Relaxed surfaces of Sn4H2CO4I6 (P21/m)

Miller indices refer to the conventional cell with roughly a = 4.5 Å, b = 10.0 Å, c = 18.4 Å, beta = 91.0°. A slab's termination, or an adsorbate's site, needn't be the most stable one. Unless it was free, the lattice is the bulk crystal's, which may come from another functional.

A (011) slab (4 C, 8 H, 24 I, 16 O and 16 Sn atoms), relaxed in r2SCAN+rVV10 with the first 36 atoms held:
68
Lattice="4.4977 0 0 0.2451 21.1382 0 0 0 31.6237" pbc="T T F"
O 0.761 10.165 11.353
O 3.982 20.683 11.38
C 0.765 20.43 11.518
I 1.145 3.072 11.655
O 3.412 11.1 12.131
H 1.568 17.537 12.221
I 1.203 14.002 12.356
O 1.331 20.832 12.587
Sn 2.929 0.822 13.174
O 1.329 17.432 13.155
Sn 1.568 10.984 13.397
Sn 1.496 6.161 13.539
H 1.568 18.274 13.572
Sn 3.113 15.575 14.169
I 3.353 8.489 14.468
I 3.475 4.294 14.558
I 3.54 19.452 15.151
I 3.43 12.968 15.593
I 1.068 1.596 16.031
I 1.203 16.25 16.473
I 1.023 10.271 17.065
I 1.145 6.075 17.156
Sn 1.63 20.127 17.455
Sn 3.002 8.404 18.085
H 3.175 17.428 18.052
Sn 2.929 3.581 18.227
Sn 1.568 13.742 18.449
O 3.414 18.271 18.468
O 3.412 14.87 19.036
I 3.295 0.562 19.268
H 3.175 18.166 19.402
O 1.086 3.465 19.493
I 3.353 11.493 19.969
C 3.978 15.272 20.106
O 0.761 15.019 20.244
O 3.737 4.4 20.271
I 1.391 17.868 7.194
I 1.028 5.235 7.692
I 1.261 11.505 7.894
I 1.172 1.093 8.181
H 3.292 13.039 8.781
Sn 1.365 15.601 8.974
Sn 3.057 3.814 9.272
O 3.462 13.872 9.261
Sn 3.125 20.032 9.264
Sn 1.408 9.122 9.475
O 3.396 9.843 10.241
H 3.445 13.623 10.197
I 3.557 16.954 10.599
O 1.346 19.75 10.613
I 3.36 6.419 10.999
C 3.96 10.37 11.249
C 0.538 4.195 20.375
I 1.137 8.146 20.624
O 3.397 15.953 21.011
I 1.185 18.748 21.025
H 1.053 0.942 21.427
O 1.101 4.722 21.383
Sn 3.09 5.442 22.149
O 1.036 0.693 22.363
Sn 1.44 10.751 22.352
Sn 1.618 15.67 22.359
Sn 3.378 20.102 22.649
H 1.205 1.526 22.842
I 3.326 13.471 23.443
I 3.237 3.059 23.73
I 3.469 9.33 23.932
I 3.352 17.835 24.43

A (011) slab (4 C, 8 H, 24 I, 16 O and 16 Sn atoms), relaxed in r2SCAN+rVV10 with the first 44 atoms held:
68
Lattice="4.4977 0 0 0.2451 21.1382 0 0 0 35.6787" pbc="T T F"
Sn 3.113 10.721 11.751
I 3.353 3.634 12.05
I 3.72 20.577 12.14
I 3.54 14.597 12.733
I 3.43 8.114 13.174
I 1.313 17.879 13.613
I 1.203 11.396 14.055
I 1.023 5.416 14.647
I 1.145 1.221 14.738
Sn 1.63 15.272 15.037
H 3.175 12.573 15.634
Sn 3.002 3.549 15.667
Sn 3.174 19.864 15.809
Sn 1.568 8.887 16.031
O 3.414 13.416 16.05
O 3.412 10.015 16.618
I 3.54 16.846 16.85
H 3.175 13.311 16.984
O 1.331 19.748 17.075
I 3.353 6.638 17.551
C 3.978 10.417 17.688
O 0.761 10.165 17.826
O 3.982 20.683 17.853
C 0.765 20.43 17.991
I 1.145 3.072 18.128
O 3.412 11.1 18.604
H 1.568 17.537 18.694
I 1.203 14.002 18.829
O 1.331 20.832 19.06
Sn 2.929 0.822 19.648
O 1.329 17.432 19.629
Sn 1.568 10.984 19.87
Sn 1.496 6.161 20.012
H 1.568 18.274 20.045
Sn 3.113 15.575 20.642
I 3.353 8.489 20.941
I 3.475 4.294 21.031
I 3.54 19.452 21.624
I 3.43 12.968 22.066
I 1.068 1.596 22.504
I 1.203 16.25 22.946
I 1.023 10.271 23.539
I 1.145 6.075 23.629
Sn 1.63 20.127 23.928
Sn 1.385 4.565 7.258
O 3.37 4.968 8.112
I 1.343 1.959 8.296
O 0.738 5.548 9.095
C 3.923 5.628 9.06
O 3.356 6.35 9.916
I 1.21 9.196 9.927
H 2.031 13.304 10.395
O 1.419 12.627 10.714
Sn 1.518 6.361 11.203
H 0.967 13.086 11.444
Sn 1.259 1.375 11.629
Sn 3.239 8.335 24.05
H 3.776 17.762 24.235
Sn 2.98 3.349 24.476
O 3.323 18.221 24.965
H 2.712 17.544 25.284
I 3.288 0.514 25.752
O 1.141 3.359 25.762
C 0.574 4.082 26.619
O 3.759 4.161 26.584
I 3.154 7.751 27.383
O 1.128 4.742 27.567
Sn 3.113 5.145 28.421

A (110) slab (6 C, 12 H, 36 I, 24 O and 24 Sn atoms), relaxed in r2SCAN+rVV10 with the first 36 atoms held:
102
Lattice="11.0839 0 0 0.0995 18.554 0 0 0 26.5919" pbc="T T F"
I 5.652 13.383 11.231
I 0.056 5.022 11.25
O 5.428 4.588 11.63
Sn 11.012 7.988 11.576
Sn 11.066 18.37 11.579
Sn 7.754 4.325 11.776
I 2.586 10.912 12.325
I 8.093 7.467 12.363
Sn 1.951 14.058 12.481
I 8.547 16.761 12.473
I 2.889 1.613 12.552
H 9.681 10.63 12.708
C 4.908 4.862 12.804
O 9.255 13.346 12.811
O 3.645 5.021 12.863
O 10.288 10.083 13.232
I 4.803 16.434 13.178
H 3.879 7.733 13.26
H 11.088 10.622 13.332
I 10.163 1.922 13.413
O 4.679 8.272 13.36
O 0.238 13.335 13.729
O 5.712 5.01 13.781
C 10.059 13.493 13.788
H 5.285 7.726 13.884
I 0.994 16.742 14.04
I 6.419 1.594 14.119
Sn 1.931 4.297 14.111
I 6.874 10.889 14.228
I 1.297 7.444 14.267
Sn 7.213 14.03 14.816
Sn 3.955 10.367 15.016
O 9.539 13.767 14.962
Sn 4 18.539 15.013
I 3.827 13.334 15.341
I 9.315 4.972 15.361
I 2.358 5.145 6.999
O 7.362 4.707 7.578
Sn 1.856 7.997 7.556
Sn 1.813 18.042 7.601
I 4.69 10.957 8.103
I 10.065 7.498 8.151
I 4.814 1.768 8.268
I 10.47 16.696 8.269
Sn 9.459 4.383 8.363
I 6.588 16.467 8.543
C 6.858 5.03 8.689
H 0.718 11.017 8.685
O 0.371 12.99 8.848
Sn 4.05 13.958 8.846
O 5.643 5.299 8.899
I 0.954 1.868 8.994
O 1.171 10.209 8.988
H 5.847 7.516 9.235
O 6.544 8.192 9.302
H 2.031 10.535 9.292
O 7.752 5.145 9.69
Sn 3.863 4.284 9.776
H 7.279 7.743 9.753
C 0.984 13.403 9.82
I 8.302 1.758 9.943
I 8.722 10.939 10.045
O 2.283 13.378 9.998
I 2.932 16.884 10.059
I 3.092 7.567 10.186
Sn 5.817 18.427 10.52
Sn 5.943 10.14 10.698
Sn 9.209 14.088 10.713
O 0.348 13.894 10.903
O 3.534 4.461 15.689
Sn 5.758 4.267 15.879
Sn 9.024 8.216 15.894
Sn 9.25 18.482 16.072
I 0.791 10.789 16.406
I 0.951 1.471 16.533
I 6.245 7.417 16.547
O 1.6 4.978 16.594
I 6.664 16.597 16.649
C 2.899 4.952 16.771
H 7.688 10.612 16.839
Sn 11.104 14.072 16.816
O 7.215 13.21 16.902
H 1.852 7.821 17.3
O 8.423 10.164 17.29
H 9.12 10.839 17.356
O 2.712 8.146 17.604
I 2.929 16.488 17.598
Sn 10.917 4.397 17.746
O 3.512 5.366 17.744
O 9.324 13.056 17.693
H 3.165 7.339 17.907
C 8.109 13.326 17.903
I 8.378 1.888 18.049
Sn 5.508 13.972 18.229
I 4.496 1.66 18.323
I 10.153 16.588 18.323
I 4.901 10.858 18.44
I 10.277 7.398 18.489
Sn 2.07 0.313 18.991
Sn 2.027 10.358 19.036
O 7.604 13.649 19.014
I 1.525 13.21 19.593

A (001) slab (2 C, 4 H, 12 I, 8 O and 8 Sn atoms), relaxed in r2SCAN+rVV10 with the first 12 atoms held:
34
Lattice="4.4977 0 0 0 10.1303 0 0 0 30.3928" pbc="T T F"
O 3.167 1.402 13.024
O 3.167 3.664 13.024
I 3.185 7.598 13.043
C 3.732 2.533 13.183
O 0.515 2.533 13.471
Sn 1.323 0.346 13.732
Sn 1.323 4.72 13.732
I 0.777 7.598 16.116
I 3.107 0.601 16.435
I 3.107 4.464 16.435
Sn 1.251 2.533 18.033
Sn 2.757 7.598 18.244
I 3.197 0.404 7
I 3.197 4.662 7
H 1.471 6.821 7.466
H 1.471 8.375 7.466
O 1.232 7.598 8.001
Sn 1.554 2.533 8.106
O 3.117 2.533 9.995
Sn 2.874 7.598 10.016
H 2.928 1.757 10.551
H 2.928 3.308 10.551
I 0.956 5.264 10.582
I 0.956 9.932 10.582
I 0.856 5.639 19.757
I 0.856 9.557 19.757
I 3.179 2.533 20.209
Sn 2.157 5.321 22.507
O 3.085 7.598 22.497
Sn 2.157 9.874 22.507
C 4.324 7.598 22.888
O 0.394 6.468 23.104
O 0.394 8.727 23.104
I 0.638 2.533 23.45

A (012) slab (4 C, 8 H, 24 I, 16 O and 16 Sn atoms), relaxed in r2SCAN+rVV10 with the first 26 atoms held:
68
Lattice="4.4977 0 0 0.2451 27.4716 0 0 0 27.8386" pbc="T T F"
O 1.329 27.421 11.542
H 1.323 0.882 11.663
I 1.203 23.917 11.895
C 3.978 20.156 11.975
I 1.145 10.5 12.161
O 0.761 19.962 12.188
Sn 3.002 13.003 12.287
I 1.068 5.898 12.546
O 3.412 21.098 12.622
I 3.295 2.507 12.776
I 3.353 16.536 13.069
Sn 3.113 25.993 13.102
Sn 1.568 21.399 13.857
Sn 2.929 8.486 13.981
Sn 1.385 3.892 14.737
I 1.145 13.349 14.769
I 1.203 27.377 15.063
O 1.086 8.786 15.217
I 3.43 23.987 15.292
Sn 1.496 16.881 15.552
O 3.737 9.923 15.651
I 3.353 19.385 15.678
I 3.295 5.967 15.944
C 0.52 9.728 15.863
H 2.929 1.531 16.175
O 3.169 2.463 16.297
I 3.687 22.837 6.198
I 1.948 4.271 7.133
Sn 2.813 1.419 7.417
Sn 1.838 23.395 8.344
I 3.571 17.564 8.452
H 3.335 20.879 8.475
O 1.044 1.27 8.622
I 3.403 11.858 8.881
I 3.48 25.907 8.959
Sn 1.222 9.756 9.165
O 2.995 21.449 9.182
O 3.66 2.21 9.261
C 0.464 2.139 9.359
I 3.416 7.638 9.719
H 2.922 20.861 9.967
O 1.024 2.904 10.193
Sn 2.838 4.232 10.237
I 1.083 14.474 10.623
H 1.611 27.195 10.64
Sn 1.713 17.903 10.697
O 3.387 19.499 11.061
O 1.111 10.386 16.778
Sn 2.784 11.982 17.141
H 2.887 2.69 17.199
I 3.414 15.411 17.216
Sn 1.659 25.653 17.602
O 3.474 26.98 17.646
H 1.576 9.024 17.872
I 1.081 22.247 18.119
C 3.788 0.274 18.479
O 0.592 0.203 18.577
O 1.503 8.436 18.657
Sn 3.276 20.129 18.673
I 1.018 3.977 18.88
I 1.094 18.027 18.958
O 3.208 1.144 19.217
H 1.163 9.005 19.363
I 0.927 12.321 19.387
Sn 2.659 6.489 19.494
Sn 1.439 0.994 20.421
I 2.549 25.614 20.706
I 0.81 7.048 21.64

A (001) slab (2 C, 4 H, 12 I, 8 O and 8 Sn atoms), relaxed in r2SCAN+rVV10 with the first 22 atoms held:
34
Lattice="4.4977 0 0 0 10.1303 0 0 0 35.7219" pbc="T T F"
O 3.412 1.402 12.746
O 3.412 3.664 12.746
I 3.43 7.598 12.765
C 3.978 2.533 12.906
O 0.761 2.533 13.194
Sn 1.568 0.346 13.455
Sn 1.568 4.72 13.455
I 1.023 7.598 15.839
I 3.353 0.601 16.158
I 3.353 4.464 16.158
Sn 1.496 2.533 17.756
Sn 3.002 7.598 17.966
I 1.145 5.666 19.564
I 1.145 9.529 19.564
I 3.475 2.533 19.883
Sn 2.929 5.411 22.267
Sn 2.929 9.785 22.267
O 3.737 7.598 22.528
C 0.52 7.598 22.816
I 1.068 2.533 22.957
O 1.086 6.467 22.975
O 1.086 8.729 22.975
H 1.386 6.834 7.435
O 0.799 7.598 7.392
H 1.386 8.361 7.435
Sn 3.805 7.598 9.897
I 1.218 5.253 10.224
I 1.218 9.942 10.224
I 3.279 0.188 25.498
I 3.279 4.877 25.498
Sn 0.693 2.533 25.825
H 3.112 1.769 28.287
O 3.699 2.533 28.33
H 3.112 3.296 28.287

A (011) slab (6 C, 12 H, 36 I, 24 O and 24 Sn atoms), relaxed in r2SCAN+rVV10 with the first 38 atoms held:
102
Lattice="4.4977 0 0 0.2451 21.1382 0 0 0 40.5149" pbc="T T F"
I 3.54 19.452 15.151
I 3.43 12.968 15.593
I 1.068 1.596 16.031
I 1.203 16.25 16.473
I 1.023 10.271 17.065
I 1.145 6.075 17.156
Sn 1.63 20.127 17.455
Sn 3.002 8.404 18.085
H 3.175 17.428 18.052
Sn 2.929 3.581 18.227
Sn 1.568 13.742 18.449
O 3.414 18.271 18.468
O 3.412 14.87 19.036
I 3.295 0.562 19.268
H 3.175 18.166 19.402
O 1.086 3.465 19.493
I 3.353 11.493 19.969
C 3.978 15.272 20.106
O 0.761 15.019 20.244
O 3.737 4.4 20.271
C 0.52 4.147 20.409
I 1.145 7.927 20.546
O 3.412 15.954 21.022
H 1.323 1.254 21.113
I 1.203 18.857 21.247
O 1.086 4.549 21.478
O 1.084 1.149 22.047
Sn 2.929 5.677 22.066
Sn 1.568 15.838 22.288
Sn 1.496 11.016 22.43
H 1.323 1.991 22.463
Sn 3.113 20.43 23.06
I 3.475 9.148 23.449
I 3.353 13.344 23.359
I 3.295 3.169 24.042
I 3.43 17.823 24.484
I 1.068 6.451 24.922
I 1.203 21.105 25.364
I 1.11 4.866 7.145
I 1.329 17.686 7.457
I 1.24 11.644 7.822
I 1.024 0.791 8.061
Sn 3.281 3.628 8.797
H 3.312 12.885 9.098
Sn 3.013 19.795 9.21
Sn 1.327 15.352 9.373
Sn 1.368 9.337 9.51
O 3.435 13.616 9.729
O 3.39 9.985 10.234
I 3.437 6.252 10.357
H 3.299 13.216 10.602
I 3.529 16.888 10.781
O 1.367 19.631 10.757
C 3.924 10.588 11.228
I 1.173 2.991 11.311
O 0.727 10.431 11.342
O 4 20.651 11.409
C 0.771 20.393 11.576
O 3.322 11.342 12.045
H 1.526 17.923 12.417
I 1.172 14.076 12.479
O 1.322 20.889 12.631
Sn 1.305 5.67 12.748
Sn 3.011 0.732 13.143
O 1.285 17.543 13.275
Sn 1.627 10.897 13.491
I 3.334 8.466 13.901
H 1.416 18.273 13.899
Sn 3.19 15.608 14.188
I 3.461 4.37 14.35
I 1.037 15.049 26.165
Sn 1.307 3.811 26.327
H 3.082 1.147 26.616
I 1.163 10.953 26.614
Sn 2.871 8.523 27.023
O 3.213 1.876 27.24
Sn 1.487 18.688 27.372
Sn 3.193 13.749 27.767
O 3.42 19.669 27.884
I 3.326 5.344 28.036
H 2.972 1.497 28.098
O 1.176 8.077 28.47
C 3.972 20.165 28.939
O 0.743 19.907 29.105
O 3.771 8.989 29.173
I 3.325 16.428 29.204
C 0.574 8.831 29.286
I 0.969 2.531 29.734
O 3.376 20.927 29.758
H 1.198 6.204 29.913
I 1.06 13.167 30.158
O 1.108 9.434 30.281
O 1.063 5.803 30.786
Sn 3.13 10.083 31.005
Sn 3.17 4.067 31.142
Sn 1.73 20.763 31.305
H 1.185 6.535 31.417
Sn 1.217 15.791 31.718
I 3.474 18.629 32.454
I 3.258 7.775 32.692
I 3.169 1.733 33.057
I 3.388 14.553 33.37

A (110) slab (10 C, 20 H, 60 I, 40 O and 40 Sn atoms), relaxed in r2SCAN+rVV10 with the first 68 atoms held:
170
Lattice="11.0839 0 0 0.0995 18.554 0 0 0 34.8128" pbc="T T F"
H 11.088 10.622 13.332
I 10.163 1.922 13.413
O 4.679 8.272 13.36
O 0.238 13.335 13.729
O 5.712 5.01 13.781
C 10.059 13.493 13.788
H 5.285 7.726 13.884
I 0.994 16.742 14.04
I 6.419 1.594 14.119
Sn 1.931 4.297 14.111
I 6.874 10.889 14.228
I 1.297 7.444 14.267
Sn 7.213 14.03 14.816
Sn 3.955 10.367 15.016
O 9.539 13.767 14.962
Sn 4 18.539 15.013
I 3.827 13.334 15.341
I 9.315 4.972 15.361
O 3.602 4.538 15.74
Sn 9.186 7.938 15.687
Sn 9.241 18.321 15.689
Sn 5.929 4.276 15.886
I 0.761 10.862 16.435
I 6.268 7.417 16.474
Sn 0.126 14.009 16.591
I 6.722 16.712 16.583
I 1.064 1.564 16.662
H 7.856 10.58 16.818
C 3.083 4.812 16.914
O 7.43 13.296 16.921
O 1.82 4.971 16.974
O 8.462 10.034 17.343
I 2.978 16.384 17.289
H 2.054 7.684 17.37
H 9.263 10.572 17.442
I 8.338 1.872 17.524
O 2.854 8.222 17.47
O 9.497 13.285 17.839
O 3.887 4.96 17.892
C 8.234 13.444 17.899
H 3.46 7.676 17.995
I 4.594 1.545 18.23
Sn 0.106 4.247 18.222
I 10.252 16.693 18.151
I 5.049 10.839 18.339
I 10.555 7.394 18.377
Sn 5.387 13.981 18.927
Sn 2.13 10.318 19.126
O 7.714 13.718 19.073
Sn 2.175 18.49 19.123
I 7.49 4.922 19.471
I 2.001 13.284 19.452
Sn 7.361 7.889 19.797
Sn 7.416 18.271 19.8
O 1.777 4.489 19.851
Sn 4.104 4.226 19.996
I 10.02 10.812 20.546
I 4.442 7.368 20.584
Sn 9.385 13.959 20.702
I 4.897 16.662 20.694
I 10.323 1.514 20.773
H 6.031 10.53 20.928
C 1.258 4.763 21.024
O 5.604 13.246 21.032
O 11.078 4.922 21.084
I 1.153 16.334 21.399
H 0.229 7.634 21.481
O 6.637 9.984 21.453
I 2.482 5.247 6.964
Sn 1.809 17.94 7.548
Sn 1.83 8.105 7.639
O 7.274 4.608 7.722
I 4.622 10.924 8.078
I 4.841 1.832 8.158
I 10.067 7.452 8.195
I 10.465 16.614 8.22
I 6.524 16.494 8.381
Sn 9.36 4.209 8.495
I 0.959 1.822 8.845
C 6.822 5.007 8.831
H 0.681 11.028 8.781
Sn 3.978 13.922 8.784
O 5.627 5.399 9.029
O 0.297 12.947 8.96
O 1.125 10.214 9.086
H 5.992 7.34 9.347
H 7.415 7.976 9.304
O 6.47 8.189 9.271
H 1.963 10.538 9.45
Sn 3.793 4.297 9.635
O 7.71 5.068 9.824
C 0.971 13.39 9.887
I 8.303 1.708 9.993
O 2.269 13.325 10.003
I 2.924 16.85 10.044
I 8.654 10.854 10.057
I 3.051 7.586 10.245
Sn 5.782 18.442 10.371
Sn 9.276 14.05 10.643
Sn 5.865 10.069 10.68
O 0.386 13.946 10.957
I 5.585 13.383 11.136
I 0.051 4.968 11.192
Sn 10.951 8.021 11.591
Sn 11.147 18.398 11.608
O 5.418 4.497 11.663
Sn 7.631 4.306 12.034
I 8.604 16.755 12.191
I 8.072 7.456 12.432
I 2.551 10.914 12.394
I 2.875 1.606 12.483
Sn 2.04 14.048 12.571
H 9.693 10.64 12.665
C 4.888 4.825 12.803
O 9.26 13.371 12.8
O 3.636 5.013 12.888
O 10.291 10.083 13.19
I 4.883 16.489 13.165
H 3.871 7.739 13.289
H 7.445 10.517 21.524
I 6.434 1.767 21.647
O 1.026 8.173 21.623
O 7.68 13.243 21.925
O 2.057 4.885 22.013
C 6.429 13.431 22.01
H 1.624 7.617 22.148
Sn 9.277 4.208 22.241
I 8.442 16.65 22.33
I 8.765 7.342 22.419
I 3.245 10.8 22.381
I 2.712 1.501 22.622
Sn 3.685 13.95 22.778
O 5.899 13.759 23.15
Sn 0.366 10.235 23.222
Sn 0.269 18.412 23.205
I 0.181 13.288 23.621
I 5.731 4.874 23.677
O 10.931 4.31 23.856
Sn 5.452 8.187 24.133
Sn 2.041 4.206 24.17
Sn 5.634 18.368 24.442
I 8.266 10.671 24.567
I 8.393 1.406 24.769
O 9.047 4.931 24.81
I 2.662 7.402 24.756
I 3.013 16.548 24.819
C 10.345 4.866 24.925
O 3.606 13.188 24.989
Sn 7.524 13.959 25.178
H 9.354 7.718 25.363
O 4.847 10.067 25.542
H 3.902 10.28 25.509
H 5.325 10.916 25.465
O 10.191 8.042 25.726
O 5.69 12.857 25.784
O 11.02 5.309 25.853
Sn 7.339 4.334 26.029
H 10.636 7.228 26.032
C 4.495 13.249 25.981
I 10.358 16.434 25.968
Sn 1.956 14.047 26.318
I 4.792 1.762 26.431
I 0.851 1.642 26.592
I 1.25 10.805 26.618
I 6.694 7.332 26.735
I 6.476 16.424 26.655
O 4.042 13.648 27.091
Sn 9.486 10.151 27.174
Sn 9.508 0.317 27.265
I 8.835 13.009 27.849
